Relaxed point defects in Al5Ga4Sb9 (C2)

Each is one defect in a periodic cell, named by the atoms that it adds and removes. Nearby atoms may have rearranged, and its site needn't be the most stable one. Unless it was free, the lattice is the bulk crystal's, which may come from another functional.

One interstitial H atom (Al15Ga12HSb27, charge +1), loosely relaxed in r2SCAN+rVV10:
55
Lattice="6.8582 -9.196 -0.002 6.8582 9.196 -0.002 -4.1175 0 12.3542" pbc="T T T"
Sb 8.928 -4.636 0.681
Sb 2.045 -1.591 0.657
Sb 8.918 1.49 0.68
Al 4.145 -0.101 1.286
Al 10.959 3.047 1.363
Al 4.105 6.123 1.381
Sb 6.21 4.614 2.016
Sb 6.137 -7.71 2.054
Sb 6.197 -1.577 2.077
Ga 8.128 -6.106 2.711
Ga 1.405 -3.069 2.743
Ga 8.234 -0.021 2.721
Sb 3.127 1.289 3.33
Sb 3.434 -4.614 3.431
Sb 10.286 -1.534 3.427
H 4.493 2.258 3.817
Ga 5.487 -3.099 4.117
Ga 5.481 9.176 4.123
Ga 5.859 3.312 4.242
Sb 7.536 -4.627 4.803
Sb 0.639 -1.596 4.796
Sb 7.615 1.472 4.816
Al 2.795 -6.147 5.508
Al 9.59 -3.072 5.47
Al 2.705 -0.115 5.561
Sb 4.825 -7.711 6.189
Sb 4.819 -1.587 6.178
Sb 4.777 4.595 6.241
Al 0.003 -3.082 6.905
Al 6.856 -0.026 6.886
Al 0.011 3.034 6.874
Sb 2.069 -4.625 7.563
Sb 8.925 -1.564 7.558
Sb 2.072 1.499 7.562
Ga 4.116 -3.094 8.239
Ga 4.114 9.167 8.236
Ga 4.121 3.007 8.253
Sb 6.173 -4.614 8.916
Sb -0.684 -1.531 8.937
Sb 6.186 1.521 8.928
Ga 1.382 -0.027 9.606
Ga 8.241 3.045 9.604
Ga 1.373 6.098 9.596
Sb 3.419 -7.696 10.277
Sb 3.426 -1.56 10.278
Sb 3.416 4.56 10.27
Al 5.492 -0.035 10.968
Al -1.376 3.032 10.964
Al 5.489 6.078 10.951
Sb 7.546 -1.582 11.649
Sb 0.69 1.507 11.65
Sb 0.695 -4.634 11.657
Al 2.753 -3.094 12.345
Al 2.757 3.021 12.336
Al 2.736 9.164 12.339

One interstitial H atom (Al15Ga12HSb27, charge -1), loosely relaxed in r2SCAN+rVV10:
55
Lattice="6.8582 -9.196 -0.002 6.8582 9.196 -0.002 -4.1175 0 12.3542" pbc="T T T"
Al 6.832 3.116 0.058
Al 7.391 -2.822 0.165
Sb 8.921 -4.903 0.7
H 8.924 -2 0.66
Sb 2.056 -1.572 0.696
Sb 8.908 1.554 0.708
Al 10.465 -2.819 1.189
Al 4.136 -6.071 1.315
Al 4.116 -0.03 1.378
Sb 5.957 4.764 1.98
Sb 6.122 -7.718 2.059
Sb 6.2 -1.498 2.136
Ga 8.14 6.075 2.715
Ga 8.202 0.088 2.822
Ga 1.335 2.924 2.809
Sb 3.398 -4.584 3.414
Sb 10.217 -1.493 3.471
Sb 3.453 1.502 3.459
Ga 5.458 3.169 4.036
Ga 5.465 -3.073 4.12
Ga 5.467 9.156 4.117
Sb 7.509 -4.64 4.777
Sb 0.678 -1.552 4.78
Sb 7.485 1.638 4.816
Al 2.749 -6.109 5.496
Al 9.561 -3.083 5.477
Al 2.755 -0.039 5.502
Sb 4.788 -7.697 6.168
Sb 4.828 -1.551 6.194
Sb 4.772 4.6 6.169
Al 6.849 0.067 6.876
Al -0.005 3.037 6.863
Al 6.852 6.13 6.858
Sb 8.893 -1.535 7.524
Sb 2.078 -4.583 7.568
Sb 2.072 1.514 7.555
Ga 4.145 -3.08 8.227
Ga 4.107 3.081 8.23
Ga 4.099 9.164 8.215
Sb 6.191 -4.616 8.926
Sb -0.697 -1.54 8.927
Sb 6.204 1.639 8.929
Ga 1.385 -0.038 9.589
Ga 1.398 6.123 9.58
Ga 1.385 -6.023 9.689
Sb 3.398 -7.69 10.245
Sb 3.479 -1.511 10.221
Sb 3.447 4.597 10.298
Al 5.492 0.068 10.944
Al -1.34 2.945 10.919
Al -1.295 -3.114 11.004
Sb 7.544 -1.505 11.574
Sb 0.737 1.472 11.656
Sb 0.898 -4.433 11.752
Al 2.755 9.171 12.336

One interstitial H atom (Al15Ga12HSb27, atomic moments summing to 0.5 μB), loosely relaxed in r2SCAN+rVV10:
55
Lattice="6.8582 -9.196 -0.002 6.8582 9.196 -0.002 -4.1175 0 12.3542" pbc="T T T"
Al 6.885 -3.099 0.01
Al 6.87 3.056 0.003
Al 6.87 9.168 -0.003
Sb 2.073 -1.59 0.626
Sb 8.943 -4.64 0.703
Sb 8.898 1.49 0.683
Al 4.138 -0.09 1.294
Al 10.933 3.049 1.36
Al 4.141 6.11 1.39
Sb 6.112 -7.693 2.045
Sb 6.256 4.639 2.048
Sb 6.201 -1.567 2.081
Ga 8.13 -6.139 2.719
Ga 1.426 -3.031 2.735
Ga 8.238 -0.012 2.753
Sb 2.965 1.146 3.288
Sb 3.438 -4.601 3.432
Sb 10.293 -1.539 3.431
H 4.484 2.334 3.734
Ga 5.496 -3.093 4.124
Ga 5.496 9.175 4.12
Ga 5.724 3.222 4.179
Sb 7.55 -4.624 4.799
Sb 0.632 -1.615 4.822
Sb 7.609 1.512 4.819
Al 2.798 -6.145 5.505
Al 2.759 6.11 5.485
Al 2.688 -0.119 5.559
Sb 4.836 -7.705 6.188
Sb 4.82 -1.571 6.182
Sb 4.797 4.575 6.23
Al 6.872 -0.012 6.869
Al 0.022 3.04 6.876
Al 6.841 6.091 6.909
Sb 2.076 -4.619 7.565
Sb 8.928 -1.563 7.555
Sb 2.072 1.493 7.567
Ga 4.124 -3.086 8.24
Ga 4.122 3.01 8.232
Ga 4.121 9.169 8.235
Sb 6.177 -4.611 8.923
Sb -0.674 -1.531 8.941
Sb 6.186 1.52 8.928
Ga 1.389 -6.152 9.604
Ga 1.385 -0.015 9.625
Ga 1.382 6.102 9.6
Sb 3.428 -7.693 10.28
Sb 3.429 -1.562 10.29
Sb 3.421 4.549 10.26
Al 5.488 6.065 10.936
Al 5.498 -0.031 10.976
Al -1.37 3.039 10.976
Sb 0.703 -4.634 11.659
Sb 7.556 -1.576 11.656
Sb 0.7 1.522 11.665
